Relaxed surfaces of Ti4Zn2N (Fd-3m)

Miller indices refer to the conventional cell with roughly a = 11.6 Å. A slab's termination, or an adsorbate's site, needn't be the most stable one. Unless it was free, the lattice is the bulk crystal's, which may come from another functional.

A (111) slab (8 N, 32 Ti and 16 Zn atoms), relaxed in r2SCAN with the first 21 atoms held:
56
Lattice="8.1691 0 0 -4.0846 7.0747 0 0 0 26.4943" pbc="T T F"
Ti 4.652 0.328 11.733
Ti 7.602 0.328 11.733
Ti 6.127 2.882 11.733
N 0 2.358 12.104
N 4.085 2.358 12.104
Ti -2.042 5.896 12.104
N 2.042 5.896 12.104
Ti 2.042 1.834 12.474
Ti 0.567 4.389 12.474
Ti 3.517 4.389 12.474
Zn -2.042 4.241 14.02
Zn -3.475 6.723 14.02
Zn -0.609 6.723 14.02
Ti -0.567 2.031 14.142
Ti 4.652 2.031 14.142
Ti 2.042 6.551 14.142
Zn 2.042 3.537 14.518
Ti 2.042 1.179 15.439
N 6.127 1.179 15.439
Ti 0 4.716 15.439
Ti 4.085 4.716 15.439
Zn -0.704 1.952 7.016
Zn 4.789 1.952 7.016
Zn 2.042 6.709 7.016
Zn -2.042 5.896 7.276
Ti 2.042 1.857 7.655
Ti 0.587 4.378 7.655
Ti 3.498 4.378 7.655
Ti -2.042 3.602 8.58
Ti -4.029 7.042 8.58
Ti -0.056 7.042 8.58
N 2.042 3.537 8.852
Zn 6.127 1.179 9.647
Ti 0.558 2.68 10.1
Ti 3.527 2.68 10.1
Ti 2.042 5.251 10.1
Zn 2.042 0.449 10.161
Zn -0.632 5.081 10.161
Zn 4.717 5.081 10.161
Zn -2.042 5.896 16.437
Ti 4.638 0.32 16.702
Ti 7.616 0.32 16.702
Ti 6.127 2.898 16.702
Zn 0.68 2.751 16.942
Zn 3.404 2.751 16.942
Zn 2.042 5.11 16.942
Ti 2.042 0.568 18.414
Ti -0.529 5.022 18.414
Ti 4.614 5.022 18.414
N 4.091 0.004 18.791
N 8.163 0.004 18.791
N 6.127 3.53 18.791
Ti -0.615 2.003 19.034
Ti 4.699 2.003 19.034
Ti 2.042 6.605 19.034
Ti 2.042 3.537 19.072

A (111) slab with H added as an adsorbate (1 H, 8 N, 32 Ti and 16 Zn atoms), relaxed in r2SCAN with the first 38 atoms held:
57
Lattice="8.1691 0 0 -4.0846 7.0747 0 0 0 26.4943" pbc="T T F"
Ti -0.615 2.003 6.21
Ti 4.699 2.003 6.21
Ti 2.042 3.537 6.172
Ti 2.042 6.605 6.21
N 4.091 0.004 6.453
N 8.163 0.004 6.453
N 6.127 3.53 6.453
Ti 2.042 0.568 6.83
Ti -0.529 5.022 6.83
Ti 4.614 5.022 6.83
Zn 0.68 2.751 8.302
Zn 3.404 2.751 8.302
Zn 2.042 5.11 8.302
Ti 4.638 0.32 8.543
Ti 7.616 0.32 8.543
Ti 6.127 2.898 8.543
Zn -2.042 5.896 8.808
Ti 2.042 1.179 9.805
N 6.127 1.179 9.805
Ti 0 4.716 9.805
Ti 4.085 4.716 9.805
Zn 2.042 3.537 10.727
Ti -0.567 2.031 11.103
Ti 4.652 2.031 11.103
Ti 2.042 6.551 11.103
Zn -2.042 4.241 11.224
Zn -3.475 6.723 11.224
Zn -0.609 6.723 11.224
Ti 2.042 1.834 12.77
Ti 0.567 4.389 12.77
Ti 3.517 4.389 12.77
N 0 2.358 13.141
N 4.085 2.358 13.141
Ti -2.042 5.896 13.141
N 2.042 5.896 13.141
Ti 4.652 0.328 13.511
Ti 7.602 0.328 13.511
Ti 6.127 2.882 13.511
Zn 2.042 0.449 15.094
Ti 0.552 2.677 15.142
Ti 3.533 2.677 15.142
Zn -0.632 5.081 15.094
Zn 4.717 5.081 15.094
Ti 2.042 5.259 15.142
Zn 6.127 1.179 15.589
N 2.042 3.537 16.342
Ti -2.042 3.587 16.658
Ti -4.042 7.05 16.658
Ti -0.043 7.05 16.658
Ti 2.042 1.9 17.614
Ti 0.624 4.356 17.614
Ti 3.46 4.356 17.614
Zn -2.042 5.896 17.882
Zn -0.716 1.945 18.222
Zn 4.801 1.945 18.222
Zn 2.042 6.722 18.222
H 2.042 3.537 18.745

A (111) slab with H added as an adsorbate (1 H, 8 N, 32 Ti and 16 Zn atoms), relaxed in r2SCAN with the first 39 atoms held:
57
Lattice="8.1691 0 0 -4.0846 7.0747 0 0 0 26.4943" pbc="T T F"
Zn -0.704 1.952 5.766
Zn 4.789 1.952 5.766
Zn 2.042 6.709 5.766
Zn -2.042 5.896 6.026
Ti 2.042 1.857 6.405
Ti 0.587 4.378 6.405
Ti 3.498 4.378 6.405
Ti -2.042 3.602 7.33
Ti -4.029 7.042 7.33
Ti -0.056 7.042 7.33
N 2.042 3.537 7.602
Zn 6.127 1.179 8.397
Zn 2.042 0.449 8.911
Ti 0.558 2.68 8.85
Ti 3.527 2.68 8.85
Zn -0.632 5.081 8.911
Zn 4.717 5.081 8.911
Ti 2.042 5.251 8.85
Ti 4.652 0.328 10.483
Ti 7.602 0.328 10.483
Ti 6.127 2.882 10.483
N 0 2.358 10.854
N 4.085 2.358 10.854
Ti -2.042 5.896 10.854
N 2.042 5.896 10.854
Ti 2.042 1.834 11.224
Ti 0.567 4.389 11.224
Ti 3.517 4.389 11.224
Zn -2.042 4.241 12.77
Zn -3.475 6.723 12.77
Zn -0.609 6.723 12.77
Ti -0.567 2.031 12.892
Ti 4.652 2.031 12.892
Ti 2.042 6.551 12.892
Zn 2.042 3.537 13.268
Ti 2.042 1.179 14.189
N 6.127 1.179 14.189
Ti 0 4.716 14.189
Ti 4.085 4.716 14.189
Zn -2.044 5.897 15.187
Ti 4.636 0.316 15.45
Ti 6.129 2.902 15.45
Ti 7.606 0.325 15.459
Zn 0.671 2.743 15.677
Zn 3.41 2.747 15.686
Zn 2.044 5.122 15.677
Ti 2.048 0.574 17.155
Ti -0.503 5.007 17.191
Ti 4.611 5.013 17.155
N 4.103 0.015 17.529
N 8.14 0.017 17.543
N 6.123 3.514 17.529
Ti -0.606 2.009 17.798
Ti 4.717 1.993 17.769
Ti 2.036 3.541 17.784
Ti 2.042 6.595 17.798
H 0.575 4.384 18.63

A (111) slab with OH added as an adsorbate (1 H, 8 N, 1 O, 32 Ti and 16 Zn atoms), relaxed in r2SCAN with the first 39 atoms held:
58
Lattice="8.1691 0 0 -4.0846 7.0747 0 0 0 26.4943" pbc="T T F"
Zn -0.704 1.952 5.766
Zn 4.789 1.952 5.766
Zn 2.042 6.709 5.766
Zn -2.042 5.896 6.026
Ti 2.042 1.857 6.405
Ti 0.587 4.378 6.405
Ti 3.498 4.378 6.405
Ti -2.042 3.602 7.33
Ti -4.029 7.042 7.33
Ti -0.056 7.042 7.33
N 2.042 3.537 7.602
Zn 6.127 1.179 8.397
Zn 2.042 0.449 8.911
Ti 0.558 2.68 8.85
Ti 3.527 2.68 8.85
Zn -0.632 5.081 8.911
Zn 4.717 5.081 8.911
Ti 2.042 5.251 8.85
Ti 4.652 0.328 10.483
Ti 7.602 0.328 10.483
Ti 6.127 2.882 10.483
N 0 2.358 10.854
N 4.085 2.358 10.854
Ti -2.042 5.896 10.854
N 2.042 5.896 10.854
Ti 2.042 1.834 11.224
Ti 0.567 4.389 11.224
Ti 3.517 4.389 11.224
Zn -2.042 4.241 12.77
Zn -3.475 6.723 12.77
Zn -0.609 6.723 12.77
Ti -0.567 2.031 12.892
Ti 4.652 2.031 12.892
Ti 2.042 6.551 12.892
Zn 2.042 3.537 13.268
Ti 2.042 1.179 14.189
N 6.127 1.179 14.189
Ti 0 4.716 14.189
Ti 4.085 4.716 14.189
Zn -2.04 5.893 15.182
Ti 7.61 0.317 15.445
Ti 4.64 0.323 15.455
Ti 6.131 2.898 15.451
Zn 0.692 2.753 15.712
Zn 3.406 2.755 15.692
Zn 2.042 5.112 15.695
Ti 4.606 5.023 17.139
Ti 2.05 0.573 17.156
Ti -0.526 5.025 17.187
N 4.061 0.074 17.509
N 4.039 7.037 17.538
N -1.998 3.519 17.554
Ti -0.638 1.948 17.762
Ti 4.697 2.012 17.783
Ti 2.013 6.577 17.809
Ti 2.067 3.537 17.852
O 1.066 4.939 18.862
H 0.758 4.989 19.774

A (111) slab with OH added as an adsorbate (1 H, 8 N, 1 O, 32 Ti and 16 Zn atoms), relaxed in r2SCAN with the first 38 atoms held:
58
Lattice="8.1691 0 0 -4.0846 7.0747 0 0 0 26.4943" pbc="T T F"
Ti -0.615 2.003 6.21
Ti 4.699 2.003 6.21
Ti 2.042 3.537 6.172
Ti 2.042 6.605 6.21
N 4.091 0.004 6.453
N 8.163 0.004 6.453
N 6.127 3.53 6.453
Ti 2.042 0.568 6.83
Ti -0.529 5.022 6.83
Ti 4.614 5.022 6.83
Zn 0.68 2.751 8.302
Zn 3.404 2.751 8.302
Zn 2.042 5.11 8.302
Ti 4.638 0.32 8.543
Ti 7.616 0.32 8.543
Ti 6.127 2.898 8.543
Zn -2.042 5.896 8.808
Ti 2.042 1.179 9.805
N 6.127 1.179 9.805
Ti 0 4.716 9.805
Ti 4.085 4.716 9.805
Zn 2.042 3.537 10.727
Ti -0.567 2.031 11.103
Ti 4.652 2.031 11.103
Ti 2.042 6.551 11.103
Zn -2.042 4.241 11.224
Zn -3.475 6.723 11.224
Zn -0.609 6.723 11.224
Ti 2.042 1.834 12.77
Ti 0.567 4.389 12.77
Ti 3.517 4.389 12.77
N 0 2.358 13.141
N 4.085 2.358 13.141
Ti -2.042 5.896 13.141
N 2.042 5.896 13.141
Ti 4.652 0.328 13.511
Ti 7.602 0.328 13.511
Ti 6.127 2.882 13.511
Zn 2.042 0.453 15.077
Zn -0.629 5.078 15.076
Zn 4.713 5.079 15.076
Ti 0.547 2.674 15.156
Ti 3.536 2.674 15.156
Ti 2.042 5.262 15.157
Zn 6.127 1.18 15.594
N 2.042 3.536 16.346
Ti -2.043 3.636 16.669
Ti -4.001 7.024 16.667
Ti -0.084 7.025 16.666
Ti 2.042 1.852 17.578
Ti 0.583 4.378 17.58
Ti 3.499 4.378 17.58
Zn -2.042 5.897 17.946
Zn -0.747 1.926 18.135
Zn 4.83 1.926 18.135
Zn 2.041 6.755 18.135
O 2.041 3.535 18.883
H 2.04 3.535 19.845

A (111) slab with OH added as an adsorbate (1 H, 8 N, 1 O, 32 Ti and 16 Zn atoms), relaxed in r2SCAN with the first 39 atoms held:
58
Lattice="8.1691 0 0 -4.0846 7.0747 0 0 0 26.4943" pbc="T T F"
Zn -0.704 1.952 5.766
Zn 4.789 1.952 5.766
Zn 2.042 6.709 5.766
Zn -2.042 5.896 6.026
Ti 2.042 1.857 6.405
Ti 0.587 4.378 6.405
Ti 3.498 4.378 6.405
Ti -2.042 3.602 7.33
Ti -4.029 7.042 7.33
Ti -0.056 7.042 7.33
N 2.042 3.537 7.602
Zn 6.127 1.179 8.397
Zn 2.042 0.449 8.911
Ti 0.558 2.68 8.85
Ti 3.527 2.68 8.85
Zn -0.632 5.081 8.911
Zn 4.717 5.081 8.911
Ti 2.042 5.251 8.85
Ti 4.652 0.328 10.483
Ti 7.602 0.328 10.483
Ti 6.127 2.882 10.483
N 0 2.358 10.854
N 4.085 2.358 10.854
Ti -2.042 5.896 10.854
N 2.042 5.896 10.854
Ti 2.042 1.834 11.224
Ti 0.567 4.389 11.224
Ti 3.517 4.389 11.224
Zn -2.042 4.241 12.77
Zn -3.475 6.723 12.77
Zn -0.609 6.723 12.77
Ti -0.567 2.031 12.892
Ti 4.652 2.031 12.892
Ti 2.042 6.551 12.892
Zn 2.042 3.537 13.268
Ti 2.042 1.179 14.189
N 6.127 1.179 14.189
Ti 0 4.716 14.189
Ti 4.085 4.716 14.189
Zn -2.042 5.896 15.155
Ti 4.641 0.321 15.444
Ti 7.613 0.321 15.444
Ti 6.127 2.895 15.444
Zn 0.71 2.768 15.734
Zn 3.375 2.768 15.734
Zn 2.042 5.076 15.734
Ti 2.042 0.543 17.139
Ti -0.551 5.035 17.139
Ti 4.636 5.035 17.139
N -2.042 3.541 17.545
N -4.081 7.073 17.545
N -0.004 7.073 17.545
Ti -0.626 1.997 17.759
Ti 4.711 1.997 17.759
Ti 2.042 6.619 17.759
Ti 2.042 3.537 18.045
O 2.042 3.537 19.846
H 2.042 3.537 20.799

A (111) slab (8 N, 32 Ti and 16 Zn atoms), relaxed in RPBE with the first 21 atoms held:
56
Lattice="8.2868 0 0 -4.1434 7.1766 0 0 0 26.6645" pbc="T T F"
Ti 4.721 0.334 11.801
Ti 7.709 0.334 11.801
Ti 6.215 2.921 11.801
N 0 2.392 12.175
N 4.143 2.392 12.175
Ti -2.072 5.981 12.175
N 2.072 5.981 12.175
Ti 2.072 1.864 12.548
Ti 0.578 4.451 12.548
Ti 3.565 4.451 12.548
Zn -2.072 4.296 14.116
Zn -3.531 6.823 14.116
Zn -0.612 6.823 14.116
Ti -0.578 2.058 14.24
Ti 4.721 2.058 14.24
Ti 2.072 6.648 14.24
Zn 2.072 3.588 14.616
Ti 2.072 1.196 15.558
N 6.215 1.196 15.558
Ti 0 4.784 15.558
Ti 4.143 4.784 15.558
Zn -0.688 1.995 6.925
Zn 4.832 1.995 6.925
Zn 2.072 6.775 6.925
Zn -2.072 5.981 7.173
Ti 2.072 1.897 7.69
Ti 0.607 4.434 7.69
Ti 3.536 4.434 7.69
Ti -2.072 3.651 8.561
Ti -4.089 7.145 8.561
Ti -0.054 7.145 8.561
N 2.072 3.588 8.902
Zn 6.215 1.196 9.679
Zn 2.072 0.454 10.192
Ti 0.57 2.721 10.156
Ti 3.574 2.721 10.156
Zn -0.643 5.155 10.192
Zn 4.786 5.155 10.192
Ti 2.072 5.323 10.156
Zn -2.072 5.981 16.58
Ti 4.707 0.325 16.834
Ti 7.723 0.325 16.834
Ti 6.215 2.938 16.834
Zn 0.688 2.789 17.096
Zn 3.455 2.789 17.096
Zn 2.072 5.186 17.096
Ti 2.072 0.58 18.578
Ti -0.534 5.093 18.578
Ti 4.677 5.093 18.578
N 4.153 0.006 18.965
N 8.277 0.006 18.965
N 6.215 3.577 18.965
Ti -0.637 2.025 19.199
Ti 4.78 2.025 19.199
Ti 2.072 6.716 19.199
Ti 2.072 3.588 19.273

A (111) slab with N added as an adsorbate (9 N, 32 Ti and 16 Zn atoms), relaxed in RPBE with the first 39 atoms held:
57
Lattice="8.2868 0 0 -4.1434 7.1766 0 0 0 26.6645" pbc="T T F"
Zn -0.688 1.995 5.675
Zn 4.832 1.995 5.675
Zn 2.072 6.775 5.675
Zn -2.072 5.981 5.923
Ti 2.072 1.897 6.44
Ti 0.607 4.434 6.44
Ti 3.536 4.434 6.44
Ti -2.072 3.651 7.311
Ti -4.089 7.145 7.311
Ti -0.054 7.145 7.311
N 2.072 3.588 7.652
Zn 6.215 1.196 8.429
Zn 2.072 0.454 8.942
Ti 0.57 2.721 8.906
Ti 3.574 2.721 8.906
Zn -0.643 5.155 8.942
Zn 4.786 5.155 8.942
Ti 2.072 5.323 8.906
Ti 4.721 0.334 10.551
Ti 7.709 0.334 10.551
Ti 6.215 2.921 10.551
N 0 2.392 10.925
N 4.143 2.392 10.925
Ti -2.072 5.981 10.925
N 2.072 5.981 10.925
Ti 2.072 1.864 11.298
Ti 0.578 4.451 11.298
Ti 3.565 4.451 11.298
Zn -2.072 4.296 12.866
Zn -3.531 6.823 12.866
Zn -0.612 6.823 12.866
Ti -0.578 2.058 12.99
Ti 4.721 2.058 12.99
Ti 2.072 6.648 12.99
Zn 2.072 3.588 13.366
Ti 2.072 1.196 14.308
N 6.215 1.196 14.308
Ti 0 4.784 14.308
Ti 4.143 4.784 14.308
Zn -2.078 5.993 15.331
Ti 4.709 0.313 15.579
Ti 7.728 0.326 15.589
Ti 6.201 2.921 15.605
Zn 3.471 2.78 15.822
Zn 2.079 5.187 15.823
Zn 0.678 2.789 15.864
Ti -0.561 5.1 17.311
Ti 4.688 5.083 17.318
Ti 2.091 0.598 17.447
N 0.068 7.09 17.638
N 0.016 0.031 17.725
N 6.141 3.538 17.722
Ti 2.117 6.725 17.936
Ti 4.617 1.916 18.046
Ti -0.727 2.043 17.958
Ti 2.061 3.634 18.055
N 2.74 2.065 18.69

A (111) slab with N added as an adsorbate (9 N, 32 Ti and 16 Zn atoms), relaxed in RPBE with the first 39 atoms held:
57
Lattice="8.2868 0 0 -4.1434 7.1766 0 0 0 26.6645" pbc="T T F"
Zn -0.688 1.995 5.675
Zn 4.832 1.995 5.675
Zn 2.072 6.775 5.675
Zn -2.072 5.981 5.923
Ti 2.072 1.897 6.44
Ti 0.607 4.434 6.44
Ti 3.536 4.434 6.44
Ti -2.072 3.651 7.311
Ti -4.089 7.145 7.311
Ti -0.054 7.145 7.311
N 2.072 3.588 7.652
Zn 6.215 1.196 8.429
Zn 2.072 0.454 8.942
Ti 0.57 2.721 8.906
Ti 3.574 2.721 8.906
Zn -0.643 5.155 8.942
Zn 4.786 5.155 8.942
Ti 2.072 5.323 8.906
Ti 4.721 0.334 10.551
Ti 7.709 0.334 10.551
Ti 6.215 2.921 10.551
N 0 2.392 10.925
N 4.143 2.392 10.925
Ti -2.072 5.981 10.925
N 2.072 5.981 10.925
Ti 2.072 1.864 11.298
Ti 0.578 4.451 11.298
Ti 3.565 4.451 11.298
Zn -2.072 4.296 12.866
Zn -3.531 6.823 12.866
Zn -0.612 6.823 12.866
Ti -0.578 2.058 12.99
Ti 4.721 2.058 12.99
Ti 2.072 6.648 12.99
Zn 2.072 3.588 13.366
Ti 2.072 1.196 14.308
N 6.215 1.196 14.308
Ti 0 4.784 14.308
Ti 4.143 4.784 14.308
Zn -2.079 5.985 15.325
Ti 4.707 0.314 15.585
Ti 7.694 0.343 15.636
Ti 6.225 2.943 15.585
Zn 0.681 2.778 15.82
Zn 3.497 2.766 15.796
Zn 2.078 5.198 15.82
Ti 2.062 0.573 17.331
Ti 4.678 5.104 17.331
Ti -0.543 5.098 17.427
N 4.145 0.023 17.684
N 8.208 0.046 17.742
N 6.196 3.575 17.684
Ti 4.845 1.987 17.918
Ti -0.595 2.1 18.018
Ti 2.153 3.542 17.992
Ti 2.027 6.642 18.018
N 0.697 4.382 18.683

A (111) slab (8 N, 32 Ti and 16 Zn atoms), relaxed in r2SCAN with the first 28 atoms held:
56
Lattice="8.1691 0 0 -4.0846 7.0747 0 0 0 26.4943" pbc="T T F"
Ti -0.615 2.003 6.21
Ti 4.699 2.003 6.21
Ti 2.042 3.537 6.172
Ti 2.042 6.605 6.21
N 4.091 0.004 6.453
N 8.163 0.004 6.453
N 6.127 3.53 6.453
Ti 2.042 0.568 6.83
Ti -0.529 5.022 6.83
Ti 4.614 5.022 6.83
Zn 0.68 2.751 8.302
Zn 3.404 2.751 8.302
Zn 2.042 5.11 8.302
Ti 4.638 0.32 8.543
Ti 7.616 0.32 8.543
Ti 6.127 2.898 8.543
Zn -2.042 5.896 8.808
Ti 2.042 1.179 9.805
N 6.127 1.179 9.805
Ti 0 4.716 9.805
Ti 4.085 4.716 9.805
Zn 2.042 3.537 10.727
Ti -0.567 2.031 11.103
Ti 4.652 2.031 11.103
Ti 2.042 6.551 11.103
Zn -2.042 4.241 11.224
Zn -3.475 6.723 11.224
Zn -0.609 6.723 11.224
Ti 2.042 1.825 12.749
Ti 0.56 4.393 12.749
Ti 3.525 4.393 12.749
N -0.009 2.353 13.128
N 4.094 2.353 13.128
N 2.042 5.906 13.128
Ti -2.042 5.896 13.163
Ti 4.656 0.33 13.531
Ti 7.598 0.33 13.531
Ti 6.127 2.878 13.531
Zn 2.042 0.46 15.084
Ti 0.56 2.682 15.131
Ti 3.524 2.682 15.131
Zn -0.623 5.076 15.084
Zn 4.707 5.076 15.084
Ti 2.042 5.248 15.131
Zn 6.127 1.179 15.609
N 2.042 3.537 16.384
Ti -2.042 3.609 16.663
Ti -4.022 7.039 16.663
Ti -0.062 7.039 16.663
Ti 2.042 1.86 17.584
Ti 0.589 4.376 17.584
Ti 3.495 4.376 17.584
Zn -2.042 5.896 17.975
Zn -0.702 1.953 18.218
Zn 4.787 1.953 18.218
Zn 2.042 6.706 18.218

A (111) slab with H added as an adsorbate (1 H, 8 N, 32 Ti and 16 Zn atoms), relaxed in r2SCAN with the first 28 atoms held:
57
Lattice="8.1691 0 0 -4.0846 7.0747 0 0 0 26.4943" pbc="T T F"
Ti -0.615 2.003 6.21
Ti 4.699 2.003 6.21
Ti 2.042 3.537 6.172
Ti 2.042 6.605 6.21
N 4.091 0.004 6.453
N 8.163 0.004 6.453
N 6.127 3.53 6.453
Ti 2.042 0.568 6.83
Ti -0.529 5.022 6.83
Ti 4.614 5.022 6.83
Zn 0.68 2.751 8.302
Zn 3.404 2.751 8.302
Zn 2.042 5.11 8.302
Ti 4.638 0.32 8.543
Ti 7.616 0.32 8.543
Ti 6.127 2.898 8.543
Zn -2.042 5.896 8.808
Ti 2.042 1.179 9.805
N 6.127 1.179 9.805
Ti 0 4.716 9.805
Ti 4.085 4.716 9.805
Zn 2.042 3.537 10.727
Ti -0.567 2.031 11.103
Ti 4.652 2.031 11.103
Ti 2.042 6.551 11.103
Zn -2.042 4.241 11.224
Zn -3.475 6.723 11.224
Zn -0.609 6.723 11.224
Ti 2.042 1.824 12.749
Ti 0.559 4.394 12.749
Ti 3.526 4.394 12.749
N -0.009 2.353 13.126
N 4.093 2.353 13.126
N 2.042 5.906 13.126
Ti -2.042 5.896 13.167
Ti 4.656 0.33 13.527
Ti 7.598 0.33 13.527
Ti 6.127 2.878 13.527
Zn 2.042 0.461 15.094
Ti 0.553 2.678 15.131
Ti 3.531 2.678 15.131
Zn -0.622 5.075 15.094
Zn 4.706 5.075 15.094
Ti 2.042 5.257 15.131
Zn 6.127 1.179 15.6
N 2.042 3.537 16.335
Ti -2.042 3.594 16.653
Ti -4.035 7.046 16.653
Ti -0.049 7.046 16.653
Ti 2.042 1.9 17.61
Ti 0.624 4.356 17.61
Ti 3.46 4.356 17.61
Zn -2.042 5.896 17.892
Zn -0.714 1.946 18.205
Zn 4.799 1.946 18.205
Zn 2.042 6.72 18.205
H 2.042 3.537 18.742

A (111) slab with OH added as an adsorbate (1 H, 8 N, 1 O, 32 Ti and 16 Zn atoms), relaxed in r2SCAN with the first 28 atoms held:
58
Lattice="8.1691 0 0 -4.0846 7.0747 0 0 0 26.4943" pbc="T T F"
Ti -0.615 2.003 6.21
Ti 4.699 2.003 6.21
Ti 2.042 3.537 6.172
Ti 2.042 6.605 6.21
N 4.091 0.004 6.453
N 8.163 0.004 6.453
N 6.127 3.53 6.453
Ti 2.042 0.568 6.83
Ti -0.529 5.022 6.83
Ti 4.614 5.022 6.83
Zn 0.68 2.751 8.302
Zn 3.404 2.751 8.302
Zn 2.042 5.11 8.302
Ti 4.638 0.32 8.543
Ti 7.616 0.32 8.543
Ti 6.127 2.898 8.543
Zn -2.042 5.896 8.808
Ti 2.042 1.179 9.805
N 6.127 1.179 9.805
Ti 0 4.716 9.805
Ti 4.085 4.716 9.805
Zn 2.042 3.537 10.727
Ti -0.567 2.031 11.103
Ti 4.652 2.031 11.103
Ti 2.042 6.551 11.103
Zn -2.042 4.241 11.224
Zn -3.475 6.723 11.224
Zn -0.609 6.723 11.224
Ti 2.042 1.826 12.752
Ti 0.56 4.393 12.753
Ti 3.525 4.393 12.753
N -0.01 2.352 13.128
N 4.095 2.352 13.128
N 2.042 5.907 13.128
Ti -2.042 5.895 13.16
Ti 4.658 0.331 13.526
Ti 7.596 0.331 13.526
Ti 6.127 2.875 13.526
Zn 2.043 0.463 15.076
Ti 0.549 2.675 15.145
Ti 3.537 2.675 15.146
Zn -0.62 5.075 15.076
Zn 4.706 5.075 15.077
Ti 2.043 5.262 15.146
Zn 6.127 1.178 15.606
N 2.043 3.537 16.339
Ti -2.041 3.638 16.665
Ti -3.996 7.025 16.665
Ti -0.089 7.023 16.667
Ti 2.042 1.856 17.575
Ti 0.586 4.378 17.574
Ti 3.499 4.378 17.575
Zn -2.043 5.894 17.952
Zn -0.746 1.927 18.132
Zn 4.829 1.929 18.129
Zn 2.043 6.755 18.128
O 2.041 3.537 18.877
H 2.042 3.538 19.84

A (111) slab with OH added as an adsorbate (1 H, 8 N, 1 O, 32 Ti and 16 Zn atoms), relaxed in r2SCAN with the first 28 atoms held:
58
Lattice="8.1691 0 0 -4.0846 7.0747 0 0 0 26.4943" pbc="T T F"
Zn -0.704 1.952 5.766
Zn 4.789 1.952 5.766
Zn 2.042 6.709 5.766
Zn -2.042 5.896 6.026
Ti 2.042 1.857 6.405
Ti 0.587 4.378 6.405
Ti 3.498 4.378 6.405
Ti -2.042 3.602 7.33
Ti -4.029 7.042 7.33
Ti -0.056 7.042 7.33
N 2.042 3.537 7.602
Zn 6.127 1.179 8.397
Zn 2.042 0.449 8.911
Ti 0.558 2.68 8.85
Ti 3.527 2.68 8.85
Zn -0.632 5.081 8.911
Zn 4.717 5.081 8.911
Ti 2.042 5.251 8.85
Ti 4.652 0.328 10.483
Ti 7.602 0.328 10.483
Ti 6.127 2.882 10.483
N 0 2.358 10.854
N 4.085 2.358 10.854
Ti -2.042 5.896 10.854
N 2.042 5.896 10.854
Ti 2.042 1.834 11.224
Ti 0.567 4.389 11.224
Ti 3.517 4.389 11.224
Zn -2.042 4.249 12.781
Zn -3.469 6.719 12.781
Zn -0.616 6.719 12.781
Ti -0.563 2.033 12.884
Ti 4.648 2.033 12.884
Ti 2.042 6.546 12.884
Zn 2.042 3.537 13.264
Ti 2.042 1.198 14.209
N 6.127 1.179 14.176
Ti 0.016 4.707 14.209
Ti 4.068 4.707 14.209
Zn -2.042 5.896 15.149
Ti 4.643 0.322 15.445
Ti 7.611 0.322 15.445
Ti 6.127 2.893 15.445
Zn 0.71 2.768 15.757
Zn 3.375 2.768 15.757
Zn 2.042 5.076 15.757
Ti 2.042 0.541 17.144
Ti -0.552 5.035 17.144
Ti 4.637 5.035 17.144
N -2.042 3.541 17.549
N -4.082 7.073 17.549
N -0.003 7.073 17.549
Ti -0.629 1.995 17.767
Ti 4.714 1.995 17.767
Ti 2.042 6.622 17.767
Ti 2.042 3.537 18.061
O 2.042 3.537 19.862
H 2.042 3.537 20.815

A (111) slab with Cl added as an adsorbate (1 Cl, 8 N, 32 Ti and 16 Zn atoms), relaxed in r2SCAN with the first 28 atoms held:
57
Lattice="8.1691 0 0 -4.0846 7.0747 0 0 0 26.4943" pbc="T T F"
Zn -0.704 1.952 5.766
Zn 4.789 1.952 5.766
Zn 2.042 6.709 5.766
Zn -2.042 5.896 6.026
Ti 2.042 1.857 6.405
Ti 0.587 4.378 6.405
Ti 3.498 4.378 6.405
Ti -2.042 3.602 7.33
Ti -4.029 7.042 7.33
Ti -0.056 7.042 7.33
N 2.042 3.537 7.602
Zn 6.127 1.179 8.397
Zn 2.042 0.449 8.911
Ti 0.558 2.68 8.85
Ti 3.527 2.68 8.85
Zn -0.632 5.081 8.911
Zn 4.717 5.081 8.911
Ti 2.042 5.251 8.85
Ti 4.652 0.328 10.483
Ti 7.602 0.328 10.483
Ti 6.127 2.882 10.483
N 0 2.358 10.854
N 4.085 2.358 10.854
Ti -2.042 5.896 10.854
N 2.042 5.896 10.854
Ti 2.042 1.834 11.224
Ti 0.567 4.389 11.224
Ti 3.517 4.389 11.224
Zn -2.043 4.247 12.778
Zn -3.472 6.72 12.775
Zn -0.614 6.718 12.78
Ti -0.563 2.034 12.885
Ti 4.647 2.034 12.886
Ti 2.041 6.545 12.884
Zn 2.04 3.538 13.266
Ti 2.035 1.186 14.206
N 6.127 1.181 14.176
Ti 0.004 4.708 14.213
Ti 4.074 4.717 14.205
Zn -2.045 5.892 15.179
Ti 7.606 0.317 15.45
Ti 6.132 2.894 15.448
Ti 4.643 0.323 15.452
Zn 0.692 2.753 15.728
Zn 3.409 2.752 15.698
Zn 2.039 5.107 15.726
Ti 4.611 5.017 17.146
Ti 2.052 0.567 17.15
Ti -0.536 5.024 17.193
N 4.084 0.052 17.502
N -2.02 3.511 17.542
N 4.062 7.057 17.54
Ti -0.633 1.97 17.774
Ti 4.707 1.99 17.773
Ti 2.051 6.589 17.827
Ti 2.097 3.513 17.861
Cl 0.934 4.883 19.424
